Relaxed structures: P21/m HfS3(001) on I-42m Cu2CdGeTe4(110)

6 cells of HfS3(001) on 2 of Cu2CdGeTe4(110), with [1-20] along [1-10]; the film is strained by −1.2% and −4.3% in the plane and +1.8% along its normal. The learned potential PET-MAD placed the film on the substrate, for up to three pairs of terminations. DFT then relaxed up to 6 Å on each side of the interface, with the rest of the substrate held and the rest of the film rigid, and the same atoms of each slab alone.

The interface (12 Cd, 24 Cu, 12 Ge, 36 Hf, 108 S and 48 Te atoms), relaxed in r2SCAN+rVV10:
240
Lattice="5.1251 7.0316 0 -9.6473 7.0316 0 0 0 67.2" pbc="T T F"
Te -0.832 1.074 7.319
Te -3.093 8.106 7.319
Cu -5.312 7.643 8.121
Cu 2.074 7.643 8.121
Te -1.893 4.441 9.277
Te -4.154 11.473 9.277
Ge -2.286 7.031 9.48
Ge 5.101 7.031 9.48
Te -7.111 7.768 9.743
Te 0.275 7.768 9.743
Cd -4.286 3.441 10.157
Cd -6.547 10.473 10.157
Te -1.246 0.991 11.616
Cu -1.269 3.588 11.621
Te -3.507 8.023 11.616
Cu -3.53 10.62 11.621
Cu -5.831 7.014 11.836
Cu 1.556 7.014 11.836
Te 1.21 4.488 11.905
Te -1.051 11.52 11.905
Cd 0 0 13.936
Ge -4.824 3.516 13.936
Ge 2.563 3.516 13.936
Te -2.287 4.205 13.936
Cd -2.261 7.032 13.936
Te -6.964 7.921 13.936
Te 0.422 7.922 13.936
Te -4.548 11.237 13.936
Te -6.152 4.484 15.988
Te 1.234 4.484 15.988
Cu -1.131 3.516 16.112
Cu -5.954 7.032 16.112
Cu 1.432 7.032 16.112
Cu -3.392 10.547 16.112
Te -1.329 0.968 16.236
Te -3.59 8 16.236
Ge 0 0 18.287
Cd -4.824 3.516 18.287
Cd 2.563 3.516 18.287
Te -2.141 4.406 18.287
Ge -2.261 7.032 18.287
Te -7.111 7.721 18.287
Te 0.276 7.721 18.287
Te -4.402 11.437 18.287
Te -1.329 0.968 20.338
Te -3.59 8 20.338
Cu -1.131 3.516 20.462
Cu -5.954 7.032 20.462
Cu 1.432 7.032 20.462
Cu -3.392 10.547 20.462
Te -6.152 4.484 20.586
Te 1.234 4.484 20.586
Cd 0 0 22.637
Ge -4.824 3.516 22.637
Ge 2.563 3.516 22.637
Te -2.287 4.205 22.637
Cd -2.261 7.032 22.637
Te -6.964 7.921 22.637
Te 0.422 7.922 22.637
Te -4.548 11.237 22.637
Te -6.152 4.484 24.689
Te 1.234 4.484 24.689
Cu -1.131 3.516 24.813
Cu -5.954 7.032 24.813
Cu 1.432 7.032 24.813
Cu -3.392 10.547 24.813
Te -1.329 0.968 24.937
Te -3.59 8 24.937
Ge 0 0 26.988
Cd -4.824 3.516 26.988
Cd 2.563 3.516 26.988
Te -2.141 4.406 26.988
Ge -2.261 7.032 26.988
Te -7.111 7.721 26.988
Te 0.276 7.721 26.988
Te -4.402 11.437 26.988
Te -1.327 0.983 29.059
Te -3.597 8.008 29.06
Cu -1.086 3.547 29.181
Te -6.146 4.551 29.159
Te 1.26 4.551 29.165
Cu -3.367 10.574 29.189
Cu -6.062 7.123 29.291
Cu 1.335 7.123 29.285
Cd -9.173 6.83 30.834
Cd -1.808 6.811 30.836
Ge 2.48 3.5 31.235
Ge 0.237 10.523 31.199
Te -2.279 4.124 31.399
Te -4.552 11.182 31.407
Te 0.587 7.914 31.635
Te -6.78 7.921 31.653
Te -5.905 4.963 33.015
Te 1.363 4.975 33.002
Cu -3.056 11.007 33.41
Cu -0.835 3.894 33.463
S -1.266 3.197 35.564
S -3.072 10.295 35.576
S 3.745 6.646 35.716
S -8.139 6.744 35.749
S -3.247 6.716 35.719
S -1.161 6.686 35.716
S -3.367 3.184 35.779
S -6.065 6.657 35.849
S 1.673 6.718 35.84
S -5.997 10.166 35.756
S 1.573 3.198 35.871
S -1.004 10.172 35.91
Hf -2.241 4.939 37.297
Hf -2.165 8.432 37.328
Hf 2.8 8.445 37.322
Hf 2.69 4.928 37.361
Hf -7.065 8.45 37.37
Hf -2.054 11.971 37.365
S 0.117 1.416 38.279
S -4.701 4.937 38.29
S 0.215 4.932 38.281
S 0.32 8.444 38.286
S -4.602 8.458 38.281
S -4.503 11.961 38.281
S -2.287 3.185 39.197
S -7.118 6.689 39.247
S -2.19 6.683 39.205
S 2.733 6.709 39.225
S -7.013 10.212 39.249
S -2.1 10.192 39.226
Hf 0.17 3.175 40.173
Hf -4.654 6.691 40.173
Hf 0.271 6.691 40.173
Hf -4.553 10.206 40.173
Hf 0.371 10.206 40.173
Hf -4.453 13.722 40.173
S -0.923 1.464 41.745
S -5.747 4.98 41.745
S -0.822 4.98 41.745
S -5.646 8.495 41.745
S -0.722 8.495 41.745
S -5.546 12.011 41.745
S -3.674 4.893 41.753
S 1.25 4.893 41.753
S -8.497 8.409 41.753
S -3.573 8.409 41.753
S 1.351 8.409 41.753
S -3.473 11.925 41.753
S -2.406 3.132 44.851
S 0.448 3.209 44.862
S -7.23 6.647 44.851
S -2.305 6.647 44.851
S 2.619 6.647 44.851
S -4.376 6.725 44.862
S 0.548 6.725 44.862
S -7.129 10.163 44.851
S -4.276 10.24 44.862
S -2.205 10.163 44.851
S 0.649 10.24 44.862
S -4.175 13.756 44.862
Hf -3.386 4.929 46.434
Hf 1.538 4.929 46.434
Hf -8.21 8.445 46.434
Hf -3.285 8.445 46.434
Hf 1.639 8.445 46.434
Hf -3.185 11.961 46.434
S -1.022 1.417 47.376
S -5.846 4.933 47.376
S -0.922 4.933 47.376
S -5.745 8.448 47.376
S -0.821 8.448 47.376
S -5.645 11.964 47.376
S -3.433 3.171 48.313
S 1.492 3.171 48.313
S -8.256 6.687 48.313
S -3.332 6.687 48.313
S 1.592 6.687 48.313
S -3.231 10.203 48.313
Hf -0.969 3.175 49.257
Hf -5.793 6.691 49.257
Hf -0.868 6.691 49.257
Hf 4.056 6.69 49.257
Hf -5.692 10.206 49.257
Hf -0.768 10.206 49.257
S 0.011 1.377 50.836
S -4.813 4.893 50.836
S 0.112 4.893 50.836
S -1.961 4.98 50.828
S 2.963 4.98 50.828
S -4.712 8.409 50.836
S 0.212 8.409 50.836
S -6.785 8.495 50.828
S -1.861 8.495 50.828
S 3.063 8.495 50.828
S -4.612 11.925 50.836
S -1.76 12.011 50.828
S -3.545 3.132 53.935
S 1.379 3.132 53.935
S -0.691 3.209 53.946
S -8.369 6.647 53.935
S -3.444 6.647 53.935
S 1.48 6.647 53.935
S -5.515 6.725 53.946
S -0.591 6.725 53.946
S 4.334 6.725 53.946
S -5.414 10.24 53.946
S -3.344 10.163 53.935
S -0.49 10.24 53.946
Hf 0.299 1.413 55.517
Hf -4.525 4.929 55.517
Hf 0.399 4.929 55.517
Hf -4.424 8.445 55.517
Hf 0.5 8.445 55.517
Hf -4.324 11.961 55.517
S -2.061 4.928 56.452
S 2.863 4.928 56.452
S -6.885 8.444 56.452
S -1.961 8.444 56.452
S 2.963 8.444 56.452
S -1.86 11.959 56.452
S 0.35 3.17 57.386
S -4.473 6.686 57.386
S 0.451 6.686 57.386
S -4.373 10.202 57.386
S 0.551 10.202 57.386
S -4.272 13.718 57.386
Hf -2.111 3.171 58.326
Hf -6.935 6.687 58.326
Hf -2.011 6.687 58.326
Hf 2.913 6.687 58.326
Hf -6.834 10.203 58.326
Hf -1.91 10.203 58.326
S -1.134 1.374 59.907
S -5.958 4.89 59.907
S -1.034 4.89 59.907
S -3.108 4.967 59.891
S 1.817 4.967 59.891
S -5.857 8.406 59.907
S -0.933 8.406 59.907
S -7.931 8.483 59.891
S -3.007 8.483 59.891
S 1.917 8.483 59.891
S -5.757 11.922 59.907
S -2.907 11.999 59.891

The strained slab of P21/m HfS3(001) alone (36 Hf and 108 S atoms), relaxed in r2SCAN+rVV10:
144
Lattice="5.1251 7.0316 0 -9.6473 7.0316 0 0 0 38.4" pbc="T T F"
S -1.254 3.127 7.119
S -3.332 3.21 7.126
S 1.592 3.21 7.126
S -6.08 6.643 7.118
S -1.155 6.643 7.118
S 3.769 6.643 7.117
S -8.157 6.726 7.128
S -3.233 6.726 7.128
S 1.691 6.726 7.128
S -5.978 10.159 7.119
S -3.131 10.242 7.127
S -1.053 10.159 7.12
Hf -2.24 4.926 8.697
Hf 2.684 4.927 8.697
Hf -7.063 8.442 8.697
Hf -2.139 8.442 8.697
Hf 2.785 8.442 8.697
Hf -2.039 11.958 8.697
S 0.122 1.411 9.646
S -4.702 4.926 9.646
S 0.223 4.926 9.646
S -4.601 8.442 9.646
S 0.323 8.442 9.646
S -4.501 11.958 9.646
S -2.29 3.168 10.582
S -7.113 6.685 10.582
S -2.189 6.684 10.582
S 2.735 6.685 10.582
S -7.013 10.2 10.582
S -2.089 10.2 10.582
Hf 0.173 3.167 11.53
Hf -4.651 6.683 11.53
Hf 0.273 6.683 11.53
Hf -4.551 10.199 11.53
Hf 0.374 10.199 11.53
Hf -4.45 13.715 11.53
S -0.92 1.457 13.102
S -3.671 4.886 13.11
S 1.253 4.886 13.11
S -5.744 4.973 13.102
S -0.82 4.973 13.102
S -8.495 8.402 13.11
S -3.571 8.402 13.11
S 1.354 8.402 13.11
S -5.643 8.488 13.102
S -0.719 8.488 13.102
S -3.47 11.918 13.11
S -5.543 12.004 13.102
S -2.403 3.124 16.208
S 0.45 3.201 16.219
S -7.227 6.64 16.208
S -2.303 6.64 16.208
S 2.621 6.64 16.208
S -4.373 6.717 16.219
S 0.551 6.717 16.219
S -7.126 10.156 16.208
S -4.273 10.233 16.219
S -2.202 10.156 16.208
S 0.651 10.233 16.219
S -4.172 13.749 16.219
Hf -3.383 4.922 17.791
Hf 1.541 4.922 17.791
Hf -8.207 8.438 17.791
Hf -3.283 8.438 17.791
Hf 1.641 8.438 17.791
Hf -3.182 11.953 17.791
S -1.019 1.41 18.733
S -5.843 4.925 18.733
S -0.919 4.925 18.733
S -5.743 8.441 18.733
S -0.818 8.441 18.733
S -5.642 11.957 18.733
S -3.43 3.164 19.67
S 1.494 3.164 19.67
S -8.253 6.68 19.67
S -3.329 6.68 19.67
S 1.595 6.68 19.67
S -3.229 10.196 19.67
Hf -0.966 3.168 20.614
Hf -5.79 6.683 20.614
Hf -0.866 6.683 20.614
Hf 4.059 6.683 20.614
Hf -5.689 10.199 20.614
Hf -0.765 10.199 20.614
S 0.014 1.37 22.193
S -4.81 4.886 22.193
S 0.114 4.886 22.193
S -1.959 4.973 22.185
S 2.966 4.973 22.185
S -4.71 8.402 22.193
S 0.215 8.402 22.193
S -6.782 8.488 22.185
S -1.858 8.488 22.185
S 3.066 8.488 22.185
S -4.609 11.918 22.193
S -1.757 12.004 22.185
S -3.542 3.124 25.292
S 1.382 3.124 25.292
S -0.689 3.202 25.303
S -8.366 6.64 25.292
S -3.442 6.64 25.292
S 1.482 6.64 25.292
S -5.512 6.717 25.303
S -0.588 6.717 25.303
S 4.336 6.717 25.303
S -5.412 10.233 25.303
S -3.341 10.156 25.292
S -0.487 10.233 25.303
Hf 0.302 1.406 26.874
Hf -4.522 4.922 26.874
Hf 0.402 4.922 26.874
Hf -4.422 8.438 26.874
Hf 0.502 8.438 26.874
Hf -4.321 11.953 26.874
S -2.059 4.921 27.809
S 2.866 4.921 27.809
S -6.882 8.436 27.809
S -1.958 8.436 27.809
S 2.966 8.436 27.809
S -1.858 11.952 27.809
S 0.353 3.163 28.743
S -4.471 6.679 28.743
S 0.454 6.679 28.743
S -4.37 10.195 28.743
S 0.554 10.194 28.743
S -4.269 13.71 28.743
Hf -2.109 3.164 29.683
Hf -6.932 6.68 29.683
Hf -2.008 6.679 29.683
Hf 2.916 6.68 29.683
Hf -6.832 10.195 29.683
Hf -1.908 10.195 29.683
S -3.105 4.96 31.248
S 1.819 4.96 31.248
S -7.929 8.476 31.248
S -3.004 8.476 31.248
S 1.92 8.476 31.248
S -2.904 11.992 31.248
S -1.131 1.367 31.264
S -5.955 4.883 31.264
S -1.031 4.883 31.264
S -5.855 8.398 31.264
S -0.93 8.398 31.264
S -5.754 11.914 31.264
